Relaxed structures: P-3m1 CaZn2As2(0001) on P-3m1 MgI2(0001)

1 cell of CaZn2As2(0001) on 1 of MgI2(0001), with [2-1-10] along [11-20]; the film is strained by +0.5% and +0.5% in the plane and −0.2% along its normal. The learned potential PET-MAD placed the film on the substrate, for up to three pairs of terminations. DFT then relaxed up to 6 Å on each side of the interface, with the rest of the substrate held and the rest of the film rigid, and the same atoms of each slab alone.

The interface (8 As, 4 Ca, 6 I, 3 Mg and 8 Zn atoms), relaxed in r2SCAN+rVV10:
29
Lattice="4.1553 0 0 -2.0777 3.5986 0 0 0 60.48" pbc="T T F"
I 2.075 1.196 7.506
Mg 2.073 3.593 9.16
I -0.005 2.395 10.821
I 2.078 1.2 14.341
Mg 0 0 16.007
I 0 2.399 17.672
I 2.082 1.169 21.101
Mg 2.082 3.567 22.759
I 0.004 2.365 24.416
Zn -0.006 2.34 27.606
As 2.072 1.141 28.008
Ca 2.073 3.539 29.92
As -0.005 2.339 31.712
Zn 2.073 1.139 32.477
Zn -0.005 2.339 34.288
As 2.073 1.139 35.059
Ca 2.073 3.538 36.858
As -0.005 2.339 38.656
Zn 2.073 1.139 39.427
Zn -0.005 2.339 41.238
As 2.073 1.139 42.009
Ca 2.073 3.538 43.808
As -0.005 2.339 45.606
Zn 2.073 1.139 46.377
Zn -0.005 2.339 48.188
As 2.073 1.14 48.952
Ca 2.075 3.543 50.746
As -0.008 2.34 52.68
Zn 2.073 1.14 53.048

The strained slab of P-3m1 CaZn2As2(0001) alone (8 As, 4 Ca and 8 Zn atoms), relaxed in r2SCAN+rVV10:
20
Lattice="4.1553 0 0 -2.0777 3.5986 0 0 0 40.32" pbc="T T F"
Zn -0.006 2.338 7.446
As 2.071 1.138 7.803
Ca 2.071 3.538 9.746
As -0.006 2.338 11.539
Zn 2.075 1.139 12.303
Zn -0.003 2.338 14.114
As 2.075 1.139 14.885
Ca 2.075 3.538 16.684
As -0.003 2.338 18.482
Zn 2.075 1.139 19.253
Zn -0.003 2.338 21.064
As 2.075 1.139 21.835
Ca 2.075 3.538 23.634
As -0.003 2.338 25.432
Zn 2.075 1.139 26.203
Zn -0.003 2.338 28.014
As 2.075 1.139 28.778
Ca 2.077 3.543 30.572
As -0.006 2.339 32.506
Zn 2.075 1.14 32.874
